Relaxed crystal structures

GeSi2O6 (P3212), relaxed in r2SCAN:
{"group": "P3_212", "cell": {"a": 8.577, "c": 5.477}, "sites": [["Ge", "3a", 0.8464, 0.1536, "2/3"], ["Si", "3a", 0.5093, 0.4907, "2/3"], ["Si", "3a", 0.1827, 0.8173, "2/3"], ["O", "6c", 0.1749, 0.2373, 0.1105], ["O", "6c", 0.8495, 0.5609, 0.097], ["O", "6c", 0.5101, 0.8937, 0.1099]]}

GeBAsO6 (Cc), relaxed in r2SCAN:
{"group": "Ia", "cell": {"a": 8.361, "b": 4.591, "c": 10.612, "beta": 90.77}, "sites": [["Ge", "4a", 0.25, 0.9608, 0], ["B", "4a", 0.019, 0.2655, 0.1475], ["As", "4a", 0.9762, 0.7224, 0.8069], ["O", "4a", 0.9522, 0.1258, 0.2628], ["O", "4a", 0.1788, 0.1641, 0.1225], ["O", "4a", 0.9153, 0.2417, 0.0388], ["O", "4a", 0.0333, 0.9146, 0.6812], ["O", "4a", 0.7979, 0.8154, 0.8684], ["O", "4a", 0.112, 0.719, 0.927]]}

GeSi2O6 (P42/mnm), relaxed in r2SCAN:
{"group": "P4_2/mnm", "cell": {"a": 4.26, "c": 8.208}, "sites": [["Ge", "2a", 0, 0, 0], ["Si", "4e", 0, 0, 0.3332], ["O", "4f", 0.3142, 0.3142, 0], ["O", "8j", 0.3017, 0.3017, 0.3263]]}
